Relaxed crystal structures

Ba2BiTaO6 (C2/m), relaxed in r2SCAN:
{"group": "C2/m", "cell": {"a": 10.462, "b": 6.046, "c": 6.11, "beta": 125.29}, "sites": [["Ba", "4i", 0.2488, 0, 0.7442], ["Bi", "2a", 0, 0, 0], ["Ta", "2d", 0, 0.5, 0.5], ["O", "4i", 0.2712, 0, 0.2073], ["O", "8j", 0.0347, 0.2678, 0.3073]]}

CsBiO2 (C2/c), relaxed in r2SCAN:
{"group": "C2/c", "cell": {"a": 8.308, "b": 9.403, "c": 5.976, "beta": 122.69}, "sites": [["Cs", "4e", 0, 0.1417, 0.25], ["Bi", "4e", 0, 0.5869, 0.25], ["O", "8f", 0.1752, 0.4469, 0.208]]}

Ag2BiO3 (Pnn2), relaxed in r2SCAN:
{"group": "Pnn2", "cell": {"a": 6.041, "b": 6.302, "c": 9.594}, "sites": [["Ag", "4c", 0.0278, 0.2466, 0], ["Ag", "4c", 0.2467, 0.4989, 0.257], ["Bi", "2a", 0, 0, 0.3555], ["Bi", "2b", 0, 0.5, 0.646], ["O", "4c", 0.1086, 0.7862, 0.5076], ["O", "4c", 0.1738, 0.8156, 0.1969], ["O", "4c", 0.197, 0.6786, 0.8187]]}
